Relaxed surfaces of NiTcVO7 (P213)

Miller indices refer to the conventional cell with roughly a = 8.8 Å. A slab's termination, or an adsorbate's site, needn't be the most stable one. Unless it was free, the lattice is the bulk crystal's, which may come from another functional.

A (110) slab (8 Ni, 56 O, 8 Tc and 8 V atoms), relaxed in r2SCAN+rVV10+U with the first 34 atoms held:
80
Lattice="8.5112 0 0 0 12.0366 0 0 0 28.9073" pbc="T T F"
O 2.726 3.098 11.842
O 5.101 1.418 12.376
O 4.976 10.707 12.466
O 0.033 3.009 12.903
Ni 4.331 3.115 12.949
V 7.367 7.41 12.949
O 8.479 8.981 12.949
Tc 0.985 10.421 12.949
O 5.785 7.92 13.038
Ni 4.181 9.027 13.055
O 3.984 5.147 13.298
O 2.497 10.114 13.651
O 0.272 11.687 13.82
O 6.014 3.711 14.036
O 2.991 7.592 14
Tc 7.526 3.009 14.342
O 7.791 6.502 14.278
O 3.536 2.526 14.629
Tc 3.271 6.018 14.565
O 7.246 1.436 14.907
O 1.759 5.316 14.872
O 4.527 9.377 15.087
O 6.753 10.95 15.256
O 8.239 3.88 15.609
Ni 8.436 0 15.852
O 1.53 1.107 15.869
O 4.223 0.046 15.958
V 3.112 1.618 15.958
Ni 0.075 5.912 15.958
O 4.288 6.018 16.004
Tc 5.241 10.644 15.958
O 0.72 10.357 16.442
O 0.846 7.609 16.531
O 6.981 5.929 17.065
O 3.843 11.51 7.354
O 2.921 1.77 8.378
Tc 3.044 0.128 8.663
O 4.587 4.04 8.667
O 1.413 11.54 8.752
O 3.451 9.099 8.964
O 6.921 5.385 9.18
O 1.558 7.217 9.57
Tc 5.345 5.02 9.786
Ni 0.124 6.1 9.938
O 4.416 6.508 9.948
V 3.075 7.902 9.968
Ni 0.052 11.989 10.081
O 3.987 11.982 10.179
O 0.75 1.637 10.539
O 0.731 4.387 10.486
O 6.828 11.912 10.793
O 5.441 4.172 11.267
O 1.172 10.929 11.329
V 1.144 3.043 11.354
O 7.691 6.671 11.497
O 3.119 8.472 11.549
V 5.29 12.034 11.513
O 7.374 0.556 17.358
O 3.435 2.356 17.411
V 1.034 9.03 17.394
O 1.186 4.856 17.64
V 5.399 5.985 17.553
O 5.427 10.135 17.579
O 2.572 9.152 18.114
O 4.986 4.64 18.421
O 5.006 7.39 18.368
O 8.243 9.082 18.728
Ni 4.308 9.075 18.826
V 7.331 1.126 18.94
O 0.16 2.519 18.959
Ni 4.379 2.928 18.969
Tc 1.089 4.008 19.122
O 5.813 1.811 19.337
O 2.665 3.643 19.728
O 7.706 11.965 19.943
O 0.331 4.987 20.24
Tc 7.3 8.9 20.245
O 5.669 9.524 20.155
O 7.176 7.258 20.529
O 8.099 9.554 21.553

A (210) slab (12 Ni, 84 O, 12 Tc and 12 V atoms), relaxed in r2SCAN+rVV10+U with the first 72 atoms held:
120
Lattice="8.5112 0 0 0 19.0316 0 0 0 29.3143" pbc="T T F"
O 6.753 14.417 11.744
O 3.984 1.918 11.858
O 1.265 8.064 11.88
O 6.981 9.081 11.873
O 0.846 10.844 11.897
O 6.014 0.323 12.104
V 7.367 4.175 12.242
O 7.246 16.92 12.211
Tc 7.526 18.591 12.172
Tc 5.241 13.904 12.313
O 3.536 18.042 12.292
V 5.4 9.004 12.386
O 5.785 4.631 12.488
O 8.479 5.666 12.739
O 0.72 13.479 12.682
Ni 8.436 15.259 12.653
O 4.976 7.456 12.826
O 4.223 15.269 12.769
Ni 4.181 5.676 12.855
O 1.53 16.304 13.02
V 1.144 11.931 13.122
O 7.791 2.893 13.216
Tc 0.985 7.031 13.195
Tc 3.271 2.344 13.336
O 2.991 4.015 13.297
V 3.112 16.76 13.266
O 1.759 1.581 13.404
O 5.101 10.091 13.611
O 2.726 11.854 13.635
O 5.52 12.87 13.628
O 8.239 19.017 13.65
O 2.497 6.518 13.764
O 0.272 7.957 14.422
O 7.665 15.265 14.444
Ni 0.075 1.803 14.624
O 0.033 11.434 14.614
O 4.288 1.889 14.701
Ni 4.331 11.52 14.691
O 4.527 5.365 14.893
O 3.41 17.088 14.87
O 6.753 6.804 15.551
O 1.265 0.452 15.687
O 6.981 1.469 15.679
O 0.846 3.231 15.703
O 3.984 13.337 15.665
O 6.014 11.742 15.91
O 7.246 9.307 16.017
Tc 7.526 10.978 15.979
V 7.367 15.593 16.049
Tc 5.241 6.291 16.12
O 3.536 10.429 16.098
V 5.4 1.392 16.192
O 5.785 16.05 16.295
O 0.72 5.866 16.488
Ni 8.436 7.646 16.46
O 8.479 17.085 16.546
O 4.223 7.656 16.575
O 4.976 18.875 16.633
Ni 4.181 17.095 16.661
O 1.53 8.691 16.826
V 1.144 4.318 16.929
O 7.791 14.312 17.023
Tc 0.985 18.45 17.001
V 3.112 9.148 17.072
Tc 3.271 13.763 17.142
O 2.991 15.434 17.104
O 1.759 13 17.211
O 5.101 2.478 17.417
O 2.726 4.241 17.441
O 5.52 5.258 17.434
O 8.239 11.404 17.456
O 2.497 17.937 17.57
O 4.761 2.223 7.093
O 0.706 0.172 8.077
O 3.888 9.585 8.14
O 7.129 3.073 8.182
Tc 5.481 2.692 8.521
O 1.701 4.989 8.906
O 3.684 6.852 8.957
Ni 0.339 3.724 9.123
O 4.599 4.085 9.138
V 1.339 0.57 9.484
V 3.225 5.43 9.543
O 5.4 1.369 9.626
O 1.519 9.229 9.602
Tc 3.142 9.891 9.598
O 1.358 2.241 9.716
O 2.937 11.546 9.68
O 2.888 18.91 9.716
O 7.692 3.977 10.627
O 0.052 18.991 10.832
Ni 4.27 0.214 10.923
Ni 0.131 9.369 10.985
O 4.206 9.417 10.973
O 4.499 13.044 11.092
O 3.178 5.538 11.225
O 7.433 7.784 18.09
O 0.244 0.278 18.223
O 8.461 3.905 18.341
Ni 4.387 3.953 18.33
Ni 0.014 13.108 18.391
O 4.308 13.363 18.482
O 3.436 9.346 18.688
O 7.192 1.776 19.634
O 5.613 11.081 19.599
O 7.143 13.444 19.598
Tc 7.398 3.431 19.716
O 5.774 4.093 19.713
O 1.145 11.953 19.688
V 7.48 7.892 19.771
V 5.594 12.752 19.83
O 0.344 9.237 20.176
Ni 4.594 9.598 20.191
O 7.939 6.47 20.357
O 5.956 8.333 20.408
Tc 1.226 10.63 20.794
O 2.873 10.25 21.132
O 8.143 3.737 21.174
O 4.962 13.15 21.237
O 0.506 11.099 22.221

A (201) slab (12 Ni, 84 O, 12 Tc and 12 V atoms), relaxed in r2SCAN+rVV10+U with the first 76 atoms held:
120
Lattice="8.5112 0 0 0 19.0316 0 0 0 30.3936" pbc="T T F"
V 1.144 12.81 11.611
O 5.785 18.009 11.678
V 7.367 17.497 11.755
O 2.726 13.057 12.068
O 6.981 9.781 12.322
V 3.112 5.341 12.634
O 1.53 4.829 12.712
O 2.991 18.002 12.694
O 6.753 2.554 12.824
V 5.4 10.027 12.778
O 3.984 15.461 12.801
O 1.265 8.972 12.938
Ni 8.436 3.773 13.046
O 4.223 3.85 13.132
O 5.101 11.632 13.106
O 0.033 13.308 13.102
Ni 4.331 13.423 13.113
O 4.527 1.007 13.161
O 7.791 17.056 13.303
Tc 5.241 2.485 13.587
O 3.41 6.566 13.721
Tc 3.271 16.688 13.728
O 6.014 14.332 13.955
O 0.72 2.366 14.136
O 4.976 9.053 14.059
O 1.759 16.119 14.241
O 7.665 4.853 14.474
Tc 7.526 13.763 14.468
Tc 0.985 8.934 14.609
O 3.536 13.395 14.893
O 0.272 10.412 15.035
Ni 4.181 7.646 15.15
O 8.479 7.569 15.064
Ni 0.075 17.028 15.083
O 4.288 17.143 15.093
O 0.846 18.819 15.089
O 5.52 2.447 15.258
V 1.144 1.392 15.418
O 2.497 8.865 15.372
O 8.239 14.99 15.394
O 5.785 6.59 15.484
O 7.246 12.449 15.501
V 7.367 6.078 15.561
O 2.726 1.638 15.874
O 6.981 17.394 16.128
V 3.112 12.954 16.441
O 2.991 6.583 16.501
O 1.53 12.441 16.518
O 3.984 4.042 16.608
O 6.753 10.166 16.63
V 5.4 17.64 16.584
O 1.265 16.585 16.744
O 5.101 0.213 16.912
O 0.033 1.889 16.909
Ni 4.331 2.004 16.919
Ni 8.436 11.385 16.852
O 4.223 11.463 16.938
O 4.527 8.62 16.967
O 7.791 5.637 17.109
Tc 5.241 10.097 17.393
Tc 3.271 5.269 17.534
O 3.41 14.179 17.528
O 6.014 2.913 17.761
O 0.72 9.978 17.942
O 4.976 16.666 17.866
O 1.759 4.7 18.047
Tc 7.526 2.344 18.274
O 7.665 12.465 18.28
Tc 0.985 16.547 18.415
Ni 0.075 5.609 18.889
O 4.288 5.724 18.899
O 0.846 7.4 18.896
O 8.479 15.182 18.87
Ni 4.181 15.259 18.956
O 8.239 3.571 19.2
O 2.497 16.478 19.178
O 3.262 17.08 7.363
O 4.668 12.996 8.815
O 7.023 14.391 8.831
V 3.226 16.961 8.945
O 3.889 8.137 8.965
O 0.978 1.27 9.07
O 3.019 10.676 9.169
Ni 0.178 15.337 9.453
O 4.554 15.691 9.491
O 1.717 16.394 9.505
Tc 5.489 14.21 9.612
O 3.722 18.43 9.676
Tc 3.152 9.227 9.989
O 1.533 8.665 10.349
O 0.728 13.761 10.333
Tc 0.947 1.317 10.734
O 7.562 16.257 10.667
O 3.519 5.805 11.147
O 0.242 2.8 11.216
O 2.555 1.276 11.337
O 0.798 11.221 11.254
O 5.626 13.766 11.26
O 8.502 18.975 11.329
Ni 0.126 9.494 11.435
O 4.196 9.504 11.42
Ni 4.118 18.981 11.406
O 0.247 17.978 18.865
O 5.453 10.078 19.09
V 1.117 9.015 19.237
O 7.273 1.035 19.271
V 7.318 13.697 19.388
O 5.694 14.281 19.43
O 7.032 6.184 19.817
O 2.704 9.307 19.762
V 5.457 6.054 20.411
Ni 4.406 9.264 20.6
O 8.44 9.513 20.585
O 7.768 13.23 20.845
O 4.792 7.502 21.034
O 5.269 4.811 21.392
O 5.812 10.041 21.743
Tc 7.443 9.529 22.071
O 7.42 7.985 22.712
O 8.122 10.554 23.2

A (110) slab (12 Ni, 84 O, 12 Tc and 12 V atoms), relaxed in r2SCAN+rVV10+U with the first 52 atoms held:
120
Lattice="8.5112 0 0 0 12.0366 0 0 0 34.9256" pbc="T T F"
O 2.497 10.114 13.651
O 0.272 11.687 13.82
O 6.014 3.711 14.036
O 2.991 7.592 14
Tc 7.526 3.009 14.342
O 7.791 6.502 14.278
O 3.536 2.526 14.629
Tc 3.271 6.018 14.565
O 7.246 1.436 14.907
O 1.759 5.316 14.872
O 4.527 9.377 15.087
O 6.753 10.95 15.256
O 8.239 3.88 15.609
Ni 8.436 0 15.852
O 1.53 1.107 15.869
O 4.223 0.046 15.958
V 3.112 1.618 15.958
Ni 0.075 5.912 15.958
O 4.288 6.018 16.004
Tc 5.241 10.644 15.958
O 0.72 10.357 16.442
O 0.846 7.609 16.531
O 6.981 5.929 17.065
V 1.144 9.027 17.349
O 3.41 2.437 17.377
O 1.265 4.967 17.394
O 7.665 0.573 17.549
O 5.52 10.079 17.532
V 5.4 6.018 17.576
O 2.726 9.117 17.86
O 5.101 7.437 18.395
O 4.976 4.689 18.484
O 0.033 9.027 18.921
V 7.367 1.391 18.967
O 8.479 2.963 18.967
Tc 0.985 4.402 18.967
Ni 4.331 9.134 18.967
O 5.785 1.902 19.056
Ni 4.181 3.009 19.073
O 3.984 11.165 19.317
O 2.497 4.096 19.67
O 0.272 5.669 19.839
O 2.991 1.573 20.019
O 6.014 9.73 20.054
O 7.791 0.484 20.297
Tc 7.526 9.027 20.36
Tc 3.271 0 20.583
O 3.536 8.544 20.647
O 7.246 7.454 20.925
O 1.759 11.334 20.89
O 4.527 3.358 21.105
O 6.753 4.932 21.274
O 3.978 11.61 7.439
O 3.087 1.799 8.645
O 4.688 4.156 8.565
Tc 3.164 0.134 8.782
O 1.516 11.593 8.799
O 3.483 9.134 8.929
O 7.058 5.292 9.335
O 1.666 7.196 9.587
Tc 5.409 5.04 9.782
O 4.564 6.579 9.922
V 3.165 7.933 9.952
Ni 0.248 6.091 10.06
Ni 0.103 11.992 10.091
O 4.05 11.849 10.308
O 0.552 1.752 10.451
O 1.045 4.485 10.72
O 6.898 11.756 10.812
O 5.319 4.137 11.235
O 1.107 10.825 11.338
V 1.19 2.981 11.4
O 7.752 6.801 11.518
O 3.206 8.526 11.522
V 5.402 11.979 11.584
O 2.736 2.674 11.91
O 5.311 1.426 12.342
O 5.085 10.748 12.659
O 0.067 3.014 12.936
Ni 4.37 3.081 12.892
V 7.342 7.451 12.997
Tc 0.964 10.388 12.986
O 5.74 7.89 13.057
Ni 4.176 9.055 13.089
O 8.433 8.998 13.177
O 3.954 5.118 13.295
O 8.209 9.928 21.631
O 4.177 6.048 21.749
Ni 8.431 5.99 21.836
Tc 5.219 4.658 21.94
O 1.484 7.155 21.869
V 3.086 7.595 21.929
Ni 0.115 11.965 22.033
O 4.322 12.032 21.99
O 0.829 4.298 22.267
O 1.056 1.583 22.584
O 6.991 0.336 23.015
V 1.146 3.067 23.341
O 7.461 6.52 23.403
O 3.496 8.245 23.408
V 5.445 0.028 23.525
O 5.362 4.22 23.588
O 1.063 10.909 23.69
O 2.642 3.29 24.113
O 5.301 10.561 24.206
O 4.808 1.258 24.475
O 8.305 3.197 24.618
Ni 4.359 3.053 24.835
Ni 4.504 8.955 24.865
V 7.421 7.113 24.973
O 0.309 8.467 25.003
Tc 1.153 10.006 25.144
O 5.922 7.85 25.339
O 2.803 9.754 25.59
O 7.739 5.912 25.996
Tc 7.42 2.875 26.143
O 5.772 3.453 26.127
O 7.343 1.21 26.281
O 0.432 10.889 26.36
O 8.234 3.436 27.486
